Relaxed surfaces of SnSeS3Ba3 (R3m)

Miller indices refer to the conventional cell with roughly a = 9.2 Å, c = 11.1 Å. A slab's termination, or an adsorbate's site, needn't be the most stable one. Unless it was free, the lattice is the bulk crystal's, which may come from another functional.

A (10-11) slab (6 Ba, 6 S, 2 Se and 2 Sn atoms), relaxed in r2SCAN with the first 8 atoms held:
16
Lattice="6.4372 0 0 -0.0814 6.4367 0 0 0 25.4658" pbc="T T F"
S 0.009 0.009 10.645
Ba 3.196 0.006 11.092
Ba -0.034 3.196 11.092
Se 3.192 3.232 11.13
S 6.364 2.707 14.336
Ba 3.114 3.154 14.34
S 2.626 6.398 14.336
Sn 0.101 0.102 14.478
Ba 3.22 3.261 7.786
S 2.873 0.103 8.041
Sn 0.282 0.286 8.047
S 0.066 2.874 8.041
S 6.322 6.402 17.195
Ba 6.359 3.149 17.357
Ba 3.069 6.398 17.357
Se 3.143 3.183 17.69

A (11-20) slab (9 Ba, 9 S, 3 Se and 3 Sn atoms), relaxed in r2SCAN:
24
Lattice="6.4372 0 0 -0.1628 9.0444 0 0 0 29.4999" pbc="T T F"
Ba 3.309 2.125 8.173
S 0.136 2.209 8.26
Se 3.302 4.621 10.054
Sn 0.24 0.495 10.229
Ba 0.076 4.616 10.262
S 2.805 0.258 10.365
S 0.051 2.185 12.196
Ba 3.213 6.941 12.377
Ba 3.275 2.495 12.534
S 0.006 6.643 12.777
Ba 0.136 0.102 14.75
Se 3.363 0.144 14.75
S 2.765 4.776 14.75
Sn 0.158 4.935 14.75
S 0.006 6.643 16.723
Ba 3.275 2.495 16.966
Ba 3.213 6.941 17.123
S 0.051 2.185 17.304
S 2.805 0.258 19.135
Ba 0.076 4.616 19.238
Sn 0.24 0.495 19.271
Se 3.302 4.621 19.446
S 0.136 2.209 21.24
Ba 3.309 2.125 21.327

A (10-11) slab (6 Ba, 6 S, 2 Se and 2 Sn atoms), relaxed in r2SCAN with the first 8 atoms held:
16
Lattice="6.4372 0 0 -0.0814 6.4367 0 0 0 26.0693" pbc="T T F"
S 2.789 0.044 11.591
S 0.009 2.789 11.591
Ba 3.196 3.236 11.594
Sn 0.182 0.184 11.733
S 0.009 0.009 14.336
Ba 3.196 0.006 14.783
Ba -0.034 3.196 14.783
Se 3.192 3.232 14.82
Se 3.206 3.247 8.345
Ba 3.215 0.025 8.504
Ba -0.016 3.215 8.504
S 0.022 0.023 8.584
Sn 0.007 0.007 17.308
S 6.226 2.475 17.792
S 2.397 6.257 17.792
Ba 2.98 3.018 18.027

A (21-31) slab (12 Ba, 12 S, 4 Se and 4 Sn atoms), relaxed in r2SCAN with the first 16 atoms held:
32
Lattice="6.4372 0 0 -0.2442 14.319 0 0 0 28.7801" pbc="T T F"
S -0.154 12.761 11.8
S 2.708 5.809 12.225
Ba 3.033 12.96 12.2
Sn 0.101 5.998 12.289
Ba 3.196 2.913 13.686
Ba -0.115 10.059 13.66
Se 3.11 10.109 13.677
S 0.009 2.512 13.884
S -0.073 7.012 14.693
S 2.789 0.059 15.118
Ba 3.114 7.21 15.094
Sn 0.182 0.248 15.182
Ba -0.034 4.309 16.553
Se 3.192 4.359 16.57
Ba 3.033 11.482 16.58
S -0.154 11.081 16.777
Ba 3.118 13.981 8.052
S -0.042 14.068 8.145
Sn 0.046 11.76 9.41
S 2.62 11.45 9.483
Se 3.328 1.453 10.67
Ba 0.103 1.418 10.776
Ba 3.075 8.49 10.754
S -0.109 8.279 11.103
S 0.038 1.308 17.67
Ba 3.223 1.399 17.815
S 2.634 8.739 17.972
Sn 0.065 8.882 18.147
Ba -0.152 12.821 19.291
Se 3.07 12.933 19.578
S -0.08 9.979 20.54
Ba 3.089 9.909 20.606

A (11-23) slab (12 Ba, 12 S, 4 Se and 4 Sn atoms), relaxed in r2SCAN with the first 16 atoms held:
32
Lattice="6.4372 0 0 0.0814 14.4665 0 0 0 28.7021" pbc="T T F"
S 6.446 9.124 11.985
Se 3.192 1.462 12.211
Ba 6.403 1.479 12.161
Ba 3.196 8.725 12.187
S 6.446 12.836 13.207
S 2.708 5.818 13.627
Ba 3.196 13.037 13.606
Sn 0.101 5.756 13.817
S 6.364 3.36 14.849
Ba 6.403 10.181 15.025
Ba 3.114 2.961 15.051
Se 3.192 10.164 15.075
S 6.364 7.071 16.07
S 2.626 0.054 16.491
Ba 3.114 7.272 16.47
Sn 0.101 14.458 16.681
S 2.685 2.617 8.173
Sn 0.16 2.658 8.406
Ba 3.219 14.322 9.219
S 6.367 0.255 9.401
Ba 3.189 4.249 10.52
S 6.448 4.126 10.666
Sn 0.28 11.499 10.96
S 2.87 11.542 10.992
Ba 6.351 4.39 17.668
Ba 3.166 11.87 17.838
S 6.411 12.038 17.838
Se 3.135 4.488 18.119
S 6.327 1.356 19.026
Ba 3.081 1.497 19.206
Ba 6.408 13.235 20.617
Se 3.191 13.155 20.789
